Relaxed structures: GaAs0.125P0.625Sb0.25/GaAs0.8125Sb0.1875 on GaAs(110)

Each layer is strained to the substrate's lattice, and an alloy is one quasirandom cell.

A superlattice of the two layers (As30Ga64P20Sb14), relaxed in r2SCAN:
128
Lattice="7.9917 0 0 0 11.302 0 0 0 32.2652" pbc="T T T"
Ga 4.152 11.253 0.846
Ga 3.995 5.499 0.921
Ga 7.885 0.092 0.976
P 1.961 4.249 1.029
Ga 7.99 5.623 1.033
Sb 1.975 9.884 1.002
P 6.063 9.88 1.015
P 6.028 4.255 1.055
Sb 4.024 1.431 2.957
As 7.951 1.46 3.038
Ga 1.91 2.938 3.028
Sb 4.018 7.034 3.011
P 7.944 7.012 3.003
Ga 6.134 8.555 3.012
Ga 6.067 2.996 3.072
Ga 1.831 8.395 3.089
Ga 4.047 11.072 4.944
P 1.937 4.284 5.018
P 6.047 4.298 5.043
Ga 7.969 5.684 4.995
As 1.931 9.825 5.035
P 6.065 9.829 5.024
Ga 7.94 0.025 5.067
Ga 4.01 5.529 5.116
Sb 4.008 1.436 6.926
Ga 1.992 8.274 6.917
P 7.948 1.469 6.961
Ga 1.837 2.899 6.966
Ga 6.121 2.937 6.965
P 4.028 7.006 6.961
P 7.977 7.012 6.961
Ga 6.033 8.412 6.967
Ga 3.996 5.546 8.831
Ga 7.879 0.113 8.894
P 1.939 4.282 8.912
P 6.041 4.288 8.923
Ga 7.982 5.682 8.942
P 6.092 9.836 8.917
Sb 1.957 9.849 8.959
Ga 4.169 11.17 8.958
Ga 1.903 2.965 10.917
Ga 6.149 8.529 10.918
Sb 4.02 1.447 10.983
As 7.947 1.476 10.955
Ga 6.065 3.023 10.951
Sb 4.02 7.016 10.972
P 7.947 6.994 10.955
Ga 1.826 8.378 11.059
P 1.934 4.28 12.923
P 6.069 9.825 12.91
Ga 7.941 0.025 12.983
P 6.05 4.287 12.957
Ga 7.977 5.685 12.952
As 1.929 9.834 12.983
Ga 4.051 11.062 12.952
Ga 4.001 5.521 13.089
Ga 1.852 2.851 14.819
Ga 6.131 2.861 14.831
Ga 6.009 8.405 14.838
Sb 4 1.394 14.946
P 7.979 1.407 14.911
P 4.004 7.045 14.919
P 7.987 7.05 14.909
Ga 1.991 8.364 14.922
As 1.978 4.264 16.836
As 6.011 4.27 16.821
Ga 3.995 5.665 16.842
Ga 0.006 0.005 16.856
Ga -0.001 5.686 16.863
As 1.977 9.842 16.87
As 6.011 9.837 16.856
Ga 3.987 11.207 17.055
Ga 5.995 2.807 18.772
Ga 1.985 8.44 18.833
Ga 6.003 8.399 18.832
As 0.017 1.445 18.857
As 3.977 1.447 18.947
Ga 1.994 2.893 18.883
As 0.019 7.024 18.908
As 3.973 7.029 18.879
Ga 3.999 0.199 21.031
Ga 7.988 0.188 20.964
As 1.999 4.231 20.979
Sb 5.99 4.217 20.956
Ga 0.082 5.719 20.987
Ga 3.91 5.731 20.97
Sb 2.002 9.902 20.973
Sb 5.989 9.891 20.966
As 0.013 1.439 23.069
As 3.982 1.448 23.112
Ga 5.996 2.803 23.132
Ga 1.995 2.87 23.058
As 0.014 7.03 23.07
As 3.981 7.032 23.059
Ga 1.995 8.439 23.113
Ga 5.995 8.422 23.111
As 1.995 4.239 25.091
As 5.998 4.243 25.082
Ga 0.006 5.631 25.081
Ga 3.991 5.625 25.065
As 1.995 9.884 25.05
As 5.996 9.877 25.084
Ga 0.013 11.29 25.065
Ga 3.983 11.281 25.076
Ga 5.996 2.778 27.018
Ga 1.996 8.462 27.001
As 0.02 1.424 27.073
As 3.977 1.432 27.055
Ga 1.997 2.868 27.125
As 0.02 7.046 27.082
As 3.977 7.052 27.053
Ga 5.996 8.43 27.061
Ga 3.925 5.742 29.125
Ga 4.003 0.212 29.158
Ga 7.987 0.181 29.183
As 2.008 4.24 29.206
Sb 5.987 4.221 29.168
Ga 0.074 5.714 29.152
Sb 2.009 9.895 29.162
Sb 5.985 9.888 29.225
As 4.008 1.495 31.23
As 7.981 1.5 31.249
As 4.016 6.986 31.234
Ga 1.994 8.33 31.234
Ga 1.986 2.908 31.327
As 7.984 6.981 31.254
Ga 6.003 2.885 31.396
Ga 6.016 8.429 31.389
